Relaxed structures from a DFT study of interstitial Co at the 30° Shockley partial in Si (Fd-3m)

They can include metastable forms and reference structures, such as a clean host or a free molecule. Learned potentials proposed many of the starting structures, and made any amorphous part.

The defect in the perfect supercell (CoSi576, net moment 1 μB), relaxed in r2SCAN:
577
Lattice="20.0042 -18.8602 0 20.0042 18.8602 0 0 0 15.3993" pbc="T T T"
Si 20.004 -16.503 0
Si 22.226 -15.717 0
Si 15.558 -13.359 0
Si 22.219 -13.36 0.003
Si 17.78 -12.573 0
Si 24.437 -12.566 0.018
Si 11.114 -10.216 0
Si 17.781 -10.216 0
Si 24.438 -10.21 0.006
Si 13.336 -9.431 0
Si 20.004 -9.43 -0.001
Si 26.655 -9.418 -0.001
Si 13.336 -7.073 0
Si 20.004 -7.072 0
Si 26.664 -7.063 0.006
Si 8.891 -6.287 0
Si 15.559 -6.287 0
Si 22.226 -6.286 0
Si 28.885 -6.277 0.018
Si 8.891 -3.929 0
Si 15.559 -3.93 0
Si 22.227 -3.928 0
Si 28.893 -3.921 0.003
Si 35.565 -3.926 0
Si 4.445 -3.145 0
Si 11.114 -3.145 0
Si 17.782 -3.144 0
Si 24.449 -3.143 -0.001
Si 31.119 -3.142 0
Si 4.444 -0.789 0
Si 11.114 -0.787 0.001
Si 17.782 -0.786 0
Si 24.45 -0.785 0
Si 31.118 -0.784 0
Si 37.786 -0.785 0
Si 0 0 0
Si 6.666 -0.004 0.001
Si 13.336 0 0.002
Si 20.005 0 0
Si 26.672 0.002 0
Si 33.341 0.001 0
Si 13.337 2.358 0.003
Si 20.005 2.358 0
Si 26.672 2.359 0
Si 33.34 2.358 0
Si 15.56 3.143 0
Si 22.227 3.144 0
Si 28.895 3.144 0
Si 35.563 3.144 0
Si 8.873 5.444 0.029
Si 15.559 5.5 0.003
Si 22.228 5.501 0
Si 28.895 5.501 0
Si 11.163 6.252 0.028
Si 17.781 6.287 0.002
Si 24.45 6.287 0
Si 31.117 6.287 0
Si 17.783 8.644 0.001
Si 24.451 8.645 0
Si 11.163 8.679 0.029
Si 20.006 9.43 0
Si 26.673 9.43 0
Si 20.004 11.787 0
Si 26.673 11.788 0
Si 15.563 12.578 0.001
Si 22.227 12.573 0
Si 22.226 14.93 0
Si 17.783 15.719 0
Si 18.892 -15.717 1.925
Si 18.889 -13.36 1.927
Si 25.552 -13.362 1.936
Si 14.447 -12.574 1.925
Si 21.11 -12.573 1.928
Si 14.447 -10.216 1.925
Si 21.11 -10.215 1.927
Si 27.79 -10.221 1.911
Si 10.002 -9.43 1.925
Si 16.67 -9.43 1.925
Si 23.33 -9.427 1.93
Si 30.015 -9.418 1.937
Si 10.002 -7.073 1.925
Si 16.67 -7.073 1.925
Si 23.334 -7.069 1.928
Si 30.006 -7.063 1.936
Si 12.225 -6.288 1.925
Si 18.892 -6.287 1.925
Si 25.555 -6.28 1.93
Si 32.232 -6.287 1.924
Si 5.557 -3.93 1.925
Si 12.226 -3.931 1.925
Si 18.893 -3.929 1.925
Si 25.559 -3.924 1.927
Si 32.23 -3.929 1.924
Si 7.779 -3.145 1.926
Si 14.448 -3.144 1.925
Si 21.115 -3.143 1.925
Si 27.782 -3.138 1.928
Si 34.452 -3.142 1.925
Si 1.111 -0.786 1.925
Si 7.779 -0.788 1.926
Si 14.448 -0.787 1.926
Si 21.116 -0.785 1.925
Si 27.783 -0.782 1.926
Si 34.452 -0.785 1.925
Si 3.334 -0.001 1.925
Si 10.003 -0.005 1.927
Si 16.671 -0.001 1.925
Si 23.338 0.001 1.925
Si 30.006 0.001 1.925
Si 36.674 0 1.925
Si 3.335 2.357 1.924
Si 10.005 2.352 1.922
Si 16.672 2.357 1.925
Si 23.338 2.358 1.925
Si 30.006 2.359 1.925
Si 36.674 2.357 1.925
Si 5.559 3.141 1.924
Si 12.226 3.142 1.931
Si 18.894 3.144 1.925
Si 25.561 3.144 1.925
Si 32.229 3.144 1.925
Si 18.894 5.501 1.926
Si 25.561 5.502 1.925
Si 32.229 5.501 1.925
Si 7.771 6.275 1.938
Si 14.449 6.287 1.93
Si 21.117 6.287 1.925
Si 27.784 6.287 1.925
Si 14.454 8.644 1.922
Si 21.117 8.645 1.925
Si 27.784 8.644 1.925
Si 16.675 9.432 1.927
Si 23.34 9.43 1.925
Si 16.672 11.789 1.926
Si 23.339 11.788 1.925
Si 18.894 12.574 1.926
Si 25.561 12.573 1.925
Si 18.894 14.932 1.925
Si 21.116 15.717 1.925
Si 12.226 5.5 1.961
Si 20.004 -16.503 3.85
Si 22.227 -15.717 3.85
Si 11.113 -10.216 3.85
Si 24.45 -10.216 3.849
Si 13.336 -9.431 3.85
Si 26.675 -9.432 3.84
Si 13.336 -7.074 3.85
Si 26.672 -7.072 3.849
Si 15.558 -6.287 3.85
Si 35.564 -3.928 3.85
Si 4.446 -3.144 3.85
Si 17.782 -3.144 3.85
Si 31.118 -3.143 3.85
Si 4.446 -0.786 3.85
Si 17.782 -0.786 3.85
Si 31.118 -0.785 3.85
Si 37.786 -0.786 3.85
Si 0 0 3.85
Si 20.004 0.001 3.85
Si 33.34 0.001 3.85
Si 20.005 2.358 3.85
Si 33.34 2.358 3.85
Si 8.891 3.14 3.846
Si 22.227 3.144 3.85
Si 28.895 3.144 3.85
Si 22.227 5.501 3.85
Si 28.895 5.501 3.85
Si 24.45 6.288 3.85
Si 31.117 6.287 3.85
Si 24.451 8.645 3.85
Si 13.339 9.431 3.845
Si 26.673 9.43 3.85
Si 26.673 11.787 3.85
Si 17.782 15.717 3.85
Si 15.557 -13.36 3.85
Si 22.221 -13.36 3.853
Si 17.779 -12.573 3.851
Si 24.443 -12.574 3.858
Si 17.779 -10.216 3.851
Si 20 -9.429 3.852
Si 20.002 -7.072 3.851
Si 8.891 -6.287 3.85
Si 22.224 -6.285 3.852
Si 28.893 -6.28 3.858
Si 8.891 -3.93 3.85
Si 15.559 -3.93 3.85
Si 22.226 -3.927 3.851
Si 28.894 -3.924 3.853
Si 11.115 -3.147 3.85
Si 24.448 -3.14 3.851
Si 11.115 -0.79 3.85
Si 24.449 -0.783 3.851
Si 6.668 -0.001 3.85
Si 13.338 -0.003 3.852
Si 26.672 0.003 3.851
Si 6.668 2.356 3.85
Si 13.34 2.353 3.852
Si 26.672 2.36 3.85
Si 15.561 3.142 3.85
Si 35.562 3.143 3.85
Si 8.886 5.498 3.859
Si 15.564 5.499 3.852
Si 11.104 6.293 3.87
Si 17.785 6.287 3.852
Si 11.115 8.65 3.859
Si 17.787 8.645 3.85
Si 20.008 9.431 3.85
Si 13.337 11.789 3.85
Si 20.006 11.788 3.85
Si 15.56 12.574 3.85
Si 22.228 12.574 3.85
Si 22.227 14.931 3.85
Si 18.892 -15.717 5.775
Si 18.89 -13.36 5.776
Si 25.557 -13.36 5.78
Si 14.446 -12.574 5.775
Si 21.112 -12.573 5.777
Si 14.446 -10.217 5.775
Si 21.115 -10.216 5.774
Si 27.784 -10.216 5.768
Si 10.003 -9.43 5.775
Si 16.668 -9.43 5.775
Si 23.338 -9.43 5.774
Si 30.006 -9.426 5.778
Si 10.002 -7.073 5.775
Si 16.669 -7.073 5.775
Si 23.337 -7.072 5.775
Si 30.006 -7.069 5.78
Si 12.225 -6.289 5.775
Si 18.891 -6.286 5.775
Si 25.561 -6.287 5.774
Si 32.229 -6.286 5.775
Si 5.557 -3.929 5.775
Si 12.226 -3.932 5.775
Si 18.893 -3.929 5.775
Si 25.561 -3.928 5.774
Si 32.229 -3.928 5.775
Si 7.78 -3.144 5.775
Si 14.448 -3.145 5.776
Si 21.115 -3.142 5.775
Si 27.782 -3.14 5.777
Si 34.452 -3.143 5.775
Si 1.111 -0.786 5.775
Si 7.78 -0.787 5.775
Si 14.449 -0.788 5.776
Si 21.116 -0.785 5.775
Si 27.783 -0.783 5.776
Si 34.452 -0.785 5.775
Si 3.334 0 5.775
Si 10.003 -0.003 5.774
Si 16.671 -0.001 5.775
Si 23.337 0.003 5.775
Si 30.006 0.001 5.775
Si 36.674 0 5.775
Si 3.333 2.357 5.775
Si 10.004 2.355 5.77
Si 16.672 2.357 5.775
Si 23.339 2.359 5.775
Si 30.006 2.358 5.775
Si 36.674 2.357 5.775
Si 5.556 3.143 5.775
Si 12.226 3.142 5.775
Si 18.894 3.143 5.775
Si 25.561 3.145 5.775
Si 32.228 3.144 5.775
Si 12.227 5.5 5.784
Si 18.895 5.501 5.776
Si 25.562 5.502 5.775
Si 32.228 5.501 5.775
Si 7.776 6.286 5.778
Si 14.45 6.287 5.775
Si 21.117 6.287 5.776
Si 27.784 6.287 5.775
Si 14.451 8.644 5.77
Si 21.119 8.645 5.775
Si 27.785 8.645 5.775
Si 16.673 9.43 5.774
Si 23.341 9.431 5.775
Si 16.671 11.788 5.775
Si 23.339 11.788 5.775
Si 18.894 12.574 5.775
Si 25.562 12.574 5.775
Si 18.893 14.931 5.775
Si 21.116 15.717 5.775
Si 20.003 -16.503 7.7
Si 22.226 -15.717 7.7
Si 15.557 -13.36 7.7
Si 22.224 -13.359 7.701
Si 17.778 -12.573 7.7
Si 24.446 -12.573 7.705
Si 11.113 -10.216 7.7
Si 17.78 -10.216 7.699
Si 24.448 -10.216 7.7
Si 13.336 -9.431 7.7
Si 20.002 -9.43 7.698
Si 26.671 -9.429 7.691
Si 13.336 -7.074 7.7
Si 20.003 -7.072 7.699
Si 26.671 -7.071 7.7
Si 8.891 -6.287 7.7
Si 15.559 -6.288 7.7
Si 22.225 -6.285 7.7
Si 28.894 -6.284 7.705
Si 8.891 -3.93 7.7
Si 15.56 -3.931 7.7
Si 22.226 -3.928 7.699
Si 28.894 -3.926 7.701
Si 35.563 -3.929 7.7
Si 4.446 -3.143 7.7
Si 11.115 -3.146 7.699
Si 17.782 -3.144 7.7
Si 24.449 -3.141 7.698
Si 31.117 -3.142 7.7
Si 4.446 -0.786 7.7
Si 11.115 -0.789 7.698
Si 17.783 -0.787 7.699
Si 24.449 -0.784 7.699
Si 31.117 -0.785 7.7
Si 37.786 -0.786 7.7
Si 0 0 7.7
Si 6.668 -0.001 7.7
Si 13.337 0 7.7
Si 20.005 0 7.7
Si 26.671 0.003 7.7
Si 33.34 0.001 7.7
Si 6.668 2.357 7.699
Si 13.337 2.358 7.7
Si 20.006 2.358 7.7
Si 26.672 2.36 7.7
Si 33.34 2.358 7.7
Si 8.892 3.14 7.694
Si 15.56 3.143 7.699
Si 22.228 3.144 7.7
Si 28.895 3.144 7.7
Si 35.562 3.143 7.7
Si 8.892 5.497 7.696
Si 15.559 5.501 7.701
Si 22.23 5.501 7.7
Si 28.895 5.501 7.7
Si 11.113 6.287 7.707
Si 17.782 6.287 7.7
Si 24.451 6.288 7.7
Si 31.117 6.287 7.7
Si 11.117 8.645 7.696
Si 17.786 8.644 7.698
Si 24.452 8.645 7.7
Si 13.34 9.431 7.694
Si 20.007 9.431 7.699
Si 26.674 9.43 7.7
Si 13.337 11.788 7.699
Si 20.005 11.788 7.7
Si 26.673 11.788 7.7
Si 15.56 12.574 7.7
Si 22.227 12.574 7.7
Si 22.227 14.931 7.7
Si 17.782 15.717 7.7
Si 18.892 -15.717 9.624
Si 18.889 -13.359 9.624
Si 25.558 -13.36 9.629
Si 14.446 -12.574 9.625
Si 21.111 -12.573 9.624
Si 14.447 -10.216 9.625
Si 21.112 -10.216 9.623
Si 27.793 -10.222 9.605
Si 10.002 -9.43 9.625
Si 16.67 -9.43 9.625
Si 23.333 -9.428 9.623
Si 10.002 -7.073 9.625
Si 16.67 -7.073 9.625
Si 23.336 -7.071 9.624
Si 30.006 -7.069 9.629
Si 12.225 -6.288 9.624
Si 18.892 -6.287 9.625
Si 25.558 -6.282 9.623
Si 32.229 -6.285 9.624
Si 5.557 -3.929 9.625
Si 12.226 -3.932 9.623
Si 18.893 -3.929 9.625
Si 25.56 -3.926 9.623
Si 32.229 -3.928 9.624
Si 7.779 -3.144 9.625
Si 14.449 -3.146 9.624
Si 21.115 -3.143 9.625
Si 27.782 -3.139 9.624
Si 34.452 -3.143 9.624
Si 1.111 -0.786 9.625
Si 7.779 -0.786 9.625
Si 14.45 -0.789 9.623
Si 21.116 -0.785 9.625
Si 27.783 -0.782 9.624
Si 34.452 -0.785 9.625
Si 3.334 0 9.625
Si 10.004 -0.005 9.622
Si 16.672 -0.001 9.624
Si 23.338 0.001 9.625
Si 30.006 0.002 9.624
Si 36.674 0 9.625
Si 3.333 2.357 9.624
Si 10.004 2.351 9.617
Si 16.673 2.356 9.622
Si 23.339 2.358 9.625
Si 30.006 2.359 9.624
Si 36.673 2.357 9.624
Si 5.556 3.143 9.624
Si 12.225 3.144 9.626
Si 18.895 3.143 9.624
Si 25.561 3.145 9.625
Si 32.229 3.144 9.625
Si 12.222 5.503 9.635
Si 18.897 5.501 9.623
Si 25.561 5.502 9.625
Si 32.228 5.501 9.625
Si 7.778 6.282 9.616
Si 14.447 6.287 9.626
Si 21.118 6.287 9.624
Si 27.784 6.287 9.625
Si 14.455 8.645 9.617
Si 21.119 8.645 9.623
Si 27.784 8.644 9.625
Si 10.007 9.433 9.616
Si 16.676 9.431 9.622
Si 23.34 9.431 9.624
Si 16.67 11.788 9.625
Si 23.339 11.788 9.625
Si 18.893 12.574 9.625
Si 25.562 12.573 9.625
Si 18.893 14.931 9.625
Si 21.116 15.717 9.625
Si 20.003 -16.503 11.549
Si 22.225 -15.718 11.549
Si 15.558 -13.359 11.55
Si 22.222 -13.361 11.548
Si 17.78 -12.573 11.55
Si 11.114 -10.216 11.55
Si 17.781 -10.216 11.55
Si 24.448 -10.216 11.544
Si 13.336 -9.43 11.55
Si 20.003 -9.43 11.549
Si 26.671 -9.429 11.513
Si 13.336 -7.073 11.55
Si 20.003 -7.072 11.55
Si 26.672 -7.071 11.544
Si 8.891 -6.287 11.55
Si 15.559 -6.287 11.55
Si 22.226 -6.286 11.55
Si 8.891 -3.93 11.549
Si 15.559 -3.93 11.55
Si 22.227 -3.928 11.55
Si 28.895 -3.924 11.548
Si 35.563 -3.928 11.549
Si 4.446 -3.144 11.549
Si 11.115 -3.147 11.548
Si 17.782 -3.144 11.55
Si 24.449 -3.142 11.549
Si 31.118 -3.141 11.549
Si 4.445 -0.786 11.55
Si 11.116 -0.791 11.546
Si 17.782 -0.786 11.549
Si 24.45 -0.785 11.55
Si 31.118 -0.784 11.549
Si 37.786 -0.786 11.549
Si -0.001 0 11.549
Si 13.339 -0.005 11.548
Si 20.005 0 11.55
Si 26.672 0.002 11.55
Si 33.341 0.001 11.549
Si 13.342 2.351 11.545
Si 20.005 2.358 11.55
Si 26.672 2.359 11.55
Si 33.34 2.358 11.549
Si 8.892 3.134 11.539
Si 15.563 3.141 11.547
Si 22.227 3.144 11.55
Si 28.895 3.144 11.55
Si 35.563 3.144 11.55
Si 8.883 5.489 11.538
Si 15.567 5.498 11.545
Si 22.227 5.501 11.55
Si 28.895 5.501 11.55
Si 17.787 6.287 11.548
Si 31.117 6.287 11.55
Si 17.787 8.644 11.546
Si 24.45 8.645 11.55
Si 11.122 8.657 11.537
Si 13.345 9.433 11.539
Si 20.008 9.431 11.548
Si 26.673 9.43 11.55
Si 20.005 11.788 11.549
Si 26.673 11.787 11.549
Si 22.228 12.574 11.549
Si 22.227 14.931 11.549
Si 17.782 15.717 11.549
Si 24.443 -12.573 11.553
Si 28.893 -6.281 11.553
Si 6.667 0.001 11.55
Si 6.665 2.359 11.551
Si 11.107 6.292 11.564
Si 24.45 6.287 11.55
Si 13.335 11.79 11.551
Si 15.558 12.575 11.55
Si 27.734 -10.181 13.446
Si 30.023 -9.372 13.446
Si 7.731 6.252 13.446
Si 18.893 -15.716 13.475
Si 18.892 -13.359 13.475
Si 25.529 -13.359 13.493
Si 14.447 -12.574 13.475
Si 21.114 -12.573 13.474
Si 14.447 -10.216 13.474
Si 21.116 -10.216 13.473
Si 10.002 -9.43 13.474
Si 16.67 -9.43 13.474
Si 23.339 -9.429 13.472
Si 10.002 -7.073 13.475
Si 16.67 -7.073 13.475
Si 23.337 -7.071 13.474
Si 29.997 -7.042 13.493
Si 12.225 -6.288 13.475
Si 18.892 -6.287 13.475
Si 25.56 -6.287 13.472
Si 32.229 -6.281 13.477
Si 5.557 -3.93 13.474
Si 12.226 -3.93 13.474
Si 18.893 -3.929 13.475
Si 25.561 -3.929 13.473
Si 32.231 -3.924 13.473
Si 7.779 -3.144 13.474
Si 14.448 -3.144 13.475
Si 21.115 -3.143 13.475
Si 27.783 -3.141 13.474
Si 34.454 -3.14 13.475
Si 1.11 -0.787 13.475
Si 7.779 -0.787 13.475
Si 14.448 -0.786 13.475
Si 21.116 -0.785 13.475
Si 27.783 -0.784 13.475
Si 34.453 -0.783 13.475
Si 3.332 -0.003 13.475
Si 10.004 -0.008 13.471
Si 16.671 0 13.475
Si 23.338 0.001 13.474
Si 30.006 0.001 13.475
Si 36.675 0.002 13.475
Si 10.013 2.348 13.456
Si 3.331 2.354 13.473
Si 16.671 2.357 13.474
Si 23.338 2.358 13.475
Si 30.006 2.358 13.475
Si 36.675 2.359 13.475
Si 5.552 3.142 13.477
Si 12.234 3.134 13.469
Si 18.894 3.144 13.475
Si 25.561 3.145 13.475
Si 32.229 3.144 13.475
Si 12.242 5.489 13.476
Si 18.893 5.501 13.475
Si 25.561 5.502 13.475
Si 32.228 5.501 13.475
Si 14.459 6.282 13.469
Si 21.116 6.287 13.475
Si 27.784 6.287 13.475
Si 14.46 8.638 13.456
Si 21.117 8.644 13.474
Si 27.784 8.644 13.474
Si 16.678 9.431 13.471
Si 23.339 9.43 13.475
Si 16.671 11.789 13.475
Si 23.339 11.788 13.475
Si 18.893 12.574 13.474
Si 25.561 12.573 13.474
Si 18.893 14.931 13.474
Si 21.115 15.716 13.474
Co 9.447 7.466 14.437
Si 6.669 2.353 15.397
Si 8.902 3.114 15.381
Si 13.368 9.431 15.381
Si 13.342 11.79 15.396
